Relaxed crystal structures

Cs2NaGaF6 (Fm-3m), relaxed in PBEsol:
{"group": "Fm-3m", "cell": {"a": 8.659}, "sites": [["Cs", "8c", 0.25, 0.25, 0.25], ["Na", "4b", 0.5, 0.5, 0.5], ["Ga", "4a", 0, 0, 0], ["F", "24e", 0.2221, 0, 0]]}

Cs2NaGaF6 (I-4), relaxed in r2SCAN:
{"group": "I-4", "cell": {"a": 6.275, "c": 9.363}, "sites": [["Ga", "2a", 0, 0, 0], ["Cs", "2b", 0, 0, 0.5], ["Cs", "2c", 0, 0.5, 0.25], ["Na", "2d", 0, 0.5, 0.75], ["F", "4e", 0, 0, 0.2045], ["F", "8g", 0.2899, 0.0815, 0.0255]]}

Cs2NaGaF6 (P-3m1), relaxed in r2SCAN:
{"group": "P-3m1", "cell": {"a": 6.276, "c": 5.592}, "sites": [["Ga", "1a", 0, 0, 0], ["Na", "1b", 0, 0, 0.5], ["Cs", "2d", "1/3", "2/3", 0.7815], ["F", "6i", 0.1409, 0.8591, 0.2024]]}

Cs2NaGaF6 (C2/m), relaxed in r2SCAN:
{"group": "C2/m", "cell": {"a": 8.24, "b": 11.987, "c": 6.301, "beta": 137.23}, "sites": [["Ga", "2a", 0, 0, 0], ["Na", "2d", 0, 0.5, 0.5], ["Cs", "4g", 0, 0.33, 0], ["F", "4i", 0.2199, 0, 0.9794], ["F", "8j", 0.1974, 0.1109, 0.3182]]}
